Relaxed structures from a DFT study of Cd on Ge's site in Ge (Fd-3m); at the measured lattice

They can include metastable forms, forms that only their symmetry keeps from distorting, and reference structures, such as a clean host or a free molecule. Many lattices were held, and may come from another functional. Learned potentials proposed many of the starting structures, and made any amorphous part.

A supercell with the defect (1 Cd and 215 Ge atoms, charge -2), relaxed in r2SCAN:
216
Lattice="-16.9712 0.0001 0 -0.0001 16.9732 0 0 0 -16.9735" pbc="T T T"
Ge -16.266 0.7 -16.266
Ge -10.597 0.718 -16.264
Ge -4.949 0.706 -16.265
Ge -13.436 3.537 -16.264
Ge -7.787 3.527 -16.266
Ge -2.119 3.544 -16.269
Ge -4.969 6.346 -16.279
Ge -16.265 6.388 -16.27
Ge -10.608 6.366 -16.265
Ge -13.459 9.197 -16.269
Ge -7.771 9.196 -16.269
Ge -10.615 12.021 -16.265
Ge -4.927 12.022 -16.27
Ge -2.119 14.828 -16.269
Ge -13.416 14.872 -16.275
Ge -7.778 14.851 -16.264
Ge -2.154 9.162 -16.234
Ge -16.235 12.052 -16.224
Ge -12.02 2.124 -14.85
Ge -6.361 2.124 -14.852
Ge -0.706 2.124 -14.855
Ge -14.857 4.961 -14.862
Ge -9.191 4.953 -14.852
Ge -3.534 4.959 -14.853
Ge -12.03 7.79 -14.862
Ge -6.355 7.781 -14.853
Ge -9.19 10.61 -14.855
Ge -6.354 13.43 -14.862
Ge -9.191 16.267 -14.85
Ge -3.525 16.258 -14.862
Ge -0.74 7.77 -14.842
Ge -3.545 10.575 -14.842
Ge -14.83 10.651 -14.834
Ge -12.024 13.442 -14.849
Ge -0.665 13.457 -14.835
Ge -14.846 16.263 -14.849
Ge -16.265 9.198 -13.461
Ge -2.117 12.022 -13.461
Ge -13.436 0.707 -13.437
Ge -7.776 0.706 -13.437
Ge -2.123 0.706 -13.438
Ge -16.263 3.538 -13.437
Ge -10.608 3.539 -13.437
Ge -4.947 3.539 -13.44
Ge -2.109 6.346 -13.419
Ge -13.44 6.369 -13.442
Ge -7.776 6.368 -13.441
Ge -10.608 9.193 -13.438
Ge -4.968 9.207 -13.419
Ge -13.41 12.013 -13.409
Ge -7.776 12.024 -13.437
Ge -4.946 14.847 -13.442
Ge -16.274 14.878 -13.41
Ge -10.607 14.851 -13.436
Ge -14.848 2.124 -12.024
Ge -9.191 2.123 -12.024
Ge -3.535 2.124 -12.026
Ge -0.71 4.936 -12.008
Ge -12.023 4.955 -12.027
Ge -6.36 4.955 -12.027
Ge -14.858 7.79 -12.034
Ge -9.191 7.78 -12.026
Ge -3.534 7.781 -12.031
Ge -12 10.611 -12.003
Ge -6.379 10.606 -12.008
Ge -0.705 10.611 -12.039
Ge -14.846 13.441 -12.024
Ge -9.191 13.439 -12.024
Ge -3.525 13.43 -12.034
Ge -12.022 16.266 -12.023
Ge -6.359 16.264 -12.028
Ge -0.704 16.287 -12.004
Ge -16.262 0.717 -10.595
Ge -10.608 0.706 -10.608
Ge -4.95 0.706 -10.611
Ge -13.435 3.537 -10.61
Ge -7.777 3.538 -10.61
Ge -2.122 3.527 -10.6
Ge -16.263 6.365 -10.611
Ge -10.608 6.365 -10.611
Ge -4.947 6.368 -10.611
Ge -13.437 9.192 -10.609
Ge -7.787 9.193 -10.6
Ge -2.119 9.196 -10.616
Ge -16.266 12.021 -10.612
Ge -10.597 12.024 -10.595
Ge -4.95 12.024 -10.611
Ge -13.437 14.85 -10.604
Ge -7.777 14.852 -10.61
Ge -2.123 14.851 -10.609
Ge -12.022 2.121 -9.193
Ge -6.362 2.123 -9.195
Ge -0.708 2.123 -9.195
Ge -14.848 4.952 -9.196
Ge -9.191 4.952 -9.195
Ge -3.535 4.954 -9.196
Ge -12.021 7.778 -9.196
Ge -6.361 7.78 -9.196
Ge -0.706 7.782 -9.196
Ge -14.851 10.608 -9.193
Ge -9.191 10.607 -9.195
Ge -3.533 10.61 -9.196
Ge -12.024 13.437 -9.19
Ge -6.363 13.439 -9.196
Ge -0.707 13.436 -9.194
Ge -14.85 16.264 -9.19
Ge -9.193 16.265 -9.193
Ge -3.537 16.267 -9.196
Ge -13.437 0.703 -7.775
Ge -7.779 0.706 -7.779
Ge -2.123 0.717 -7.79
Ge -16.262 3.523 -7.79
Ge -10.608 3.536 -7.779
Ge -4.95 3.539 -7.778
Ge -13.437 6.364 -7.779
Ge -7.776 6.365 -7.778
Ge -2.123 6.366 -7.778
Ge -16.266 9.193 -7.772
Ge -10.597 9.192 -7.79
Ge -4.949 9.192 -7.778
Ge -13.439 12.021 -7.773
Ge -7.792 12.024 -7.79
Ge -2.122 12.02 -7.772
Ge -16.266 14.848 -7.773
Ge -10.612 14.851 -7.775
Ge -4.951 14.851 -7.78
Ge -14.85 2.118 -6.363
Ge -9.193 2.121 -6.364
Ge -3.537 2.124 -6.366
Ge -0.704 4.931 -6.386
Ge -12.022 4.951 -6.365
Ge -6.359 4.955 -6.363
Ge -14.846 7.777 -6.362
Ge -9.191 7.778 -6.366
Ge -3.525 7.79 -6.356
Ge -12.005 10.603 -6.382
Ge -6.383 10.611 -6.386
Ge -0.707 10.608 -6.352
Ge -14.862 13.425 -6.351
Ge -9.197 13.437 -6.363
Ge -3.539 13.442 -6.362
Ge -12.028 16.26 -6.358
Ge -6.364 16.266 -6.365
Ge -0.713 16.283 -6.382
Ge -4.951 0.707 -4.95
Ge -7.777 3.537 -4.951
Ge -16.274 6.337 -4.976
Ge -13.416 9.203 -4.97
Ge -4.978 12.013 -4.977
Ge -2.113 14.872 -4.971
Ge -16.265 0.701 -4.947
Ge -10.612 0.703 -4.949
Ge -13.437 3.532 -4.949
Ge -2.123 3.536 -4.95
Ge -10.607 6.364 -4.95
Ge -4.946 6.369 -4.946
Ge -7.778 9.192 -4.95
Ge -2.119 9.196 -4.927
Ge -16.271 12.016 -4.922
Ge -10.614 12.021 -4.947
Ge -13.445 14.843 -4.942
Ge -7.783 14.85 -4.949
Ge -0.665 7.762 -3.556
Ge -3.553 10.651 -3.557
Ge -12.023 2.118 -3.536
Ge -6.363 2.124 -3.538
Ge -0.707 2.121 -3.535
Ge -14.846 4.952 -3.54
Ge -9.191 4.952 -3.538
Ge -3.525 4.961 -3.529
Ge -12.024 7.776 -3.54
Ge -6.353 7.79 -3.528
Ge -14.84 10.566 -3.546
Ge -9.193 10.608 -3.535
Ge -12.035 13.425 -3.524
Ge -6.363 13.441 -3.54
Ge -0.75 13.447 -3.546
Ge -14.862 16.252 -3.524
Ge -9.197 16.264 -3.536
Ge -3.539 16.263 -3.54
Ge -16.235 9.151 -2.15
Ge -2.164 12.051 -2.151
Ge -13.439 0.7 -2.12
Ge -7.791 0.717 -2.123
Ge -2.122 0.7 -2.119
Ge -16.266 3.54 -2.12
Ge -10.597 3.523 -2.123
Ge -4.95 3.538 -2.123
Ge -13.409 6.337 -2.112
Ge -7.776 6.365 -2.123
Ge -2.118 6.388 -2.121
Ge -10.615 9.193 -2.119
Ge -4.927 9.198 -2.121
Ge -13.464 12.016 -2.115
Ge -7.775 12.021 -2.12
Ge -16.271 14.823 -2.115
Ge -10.614 14.848 -2.12
Ge -4.978 14.878 -2.112
Ge -14.851 2.121 -0.707
Ge -9.191 2.123 -0.706
Ge -3.533 2.124 -0.709
Ge -12 4.931 -0.71
Ge -6.379 4.936 -0.705
Ge -0.704 4.967 -0.71
Ge -14.829 7.762 -0.749
Ge -9.19 7.782 -0.709
Ge -3.545 7.77 -0.674
Ge -12.034 10.608 -0.707
Ge -6.348 10.611 -0.71
Cd -0.706 10.61 -0.709
Ge -14.84 13.447 -0.665
Ge -9.193 13.436 -0.707
Ge -3.553 13.458 -0.749
Ge -12.004 16.283 -0.701
Ge -6.383 16.287 -0.71
Ge -0.707 16.253 -0.707
